Crystal record: CaNiAsN (P4/nmm)

The starting structure is a guess, made by putting other elements into another crystal's structure, and relaxing or resizing it with learned potentials.

Method
We optimised the atoms and lattice with plane-wave r2SCAN, keeping the symmetry. For comparison we relaxed it with the hybrid HSE06 and PBEsol.

Computing times, on virtual CPUs of a shared AMD EPYC server
Method | k-points | One run
r2SCAN | 10×10×4 | 62 s on 1 CPU
PBEsol | 10×10×4 | 37 s on 1 CPU
r2SCAN+SOC | 10×10×4 | 86 s on 4 CPUs
HSE03 | 8×8×3 | 45 s on 4 CPUs
HSE06 | 8×8×3 | 46 s on 4 CPUs
One run is the wall time to compute the 8-atom cell from scratch, at fixed geometry with those k-points, plus any analysis of its bands, orbitals and charges, which differs between methods.

The properties listed below are for a state with no moment on Ni. The resistivity is only the part that phonons cause in a perfect, ordered crystal, by the Boltzmann equation with harmonic phonons and no thermal expansion. In tests, half of 74 compounds measured 1.1 to 2 times r2SCAN's value, or 1.2 to 2.1 times PBEsol's, in part from their defects. A quarter measured more, carbides often several times as much, and a few about a third less than was computed. The mean over directions is the inverse of the mean conductivity, and is near a polycrystal's value. HSE06 tends to make a metal's bands too wide and its moments too large, so a GGA is often nearer to measurement. The density of states is a broadened average over interpolated bands, and can be 20% or more from the value at the Fermi level itself.

Structure
The crystal is tetragonal, P4/nmm (No. 129, origin choice 1), with a = 3.691 Å, c = 8.664 Å. Its sites are N 2c (0, 1/2, 0.368); Ca 2c (1/2, 0, 0.362); Ni 2a (0, 0, 0); As 2c (0, 1/2, 0.160).

Properties
Property | r2SCAN | HSE06 | PBEsol
Formation energy (eV/atom) | −0.767 | −0.657 | −0.720
Volume per atom (Å³) | 14.75 | 14.66 | 14.52
Resistivity from phonons at 300 K (mean over directions), in μΩ cm | 40.3 | n/a | 38.6
Bulk modulus (GPa) | n/a | n/a | 112
Density of states at E_F (states/eV per atom) | 0.42 | 0.32 | 0.43
Shear modulus (GPa) | n/a | n/a | 52

It has no band gap in r2SCAN. It has none in HSE03 or HSE06 either.

Stability
At 0 K, r2SCAN finds no imaginary vibration in a supercell of 256 atoms, though HSE06 finds it unstable against strain.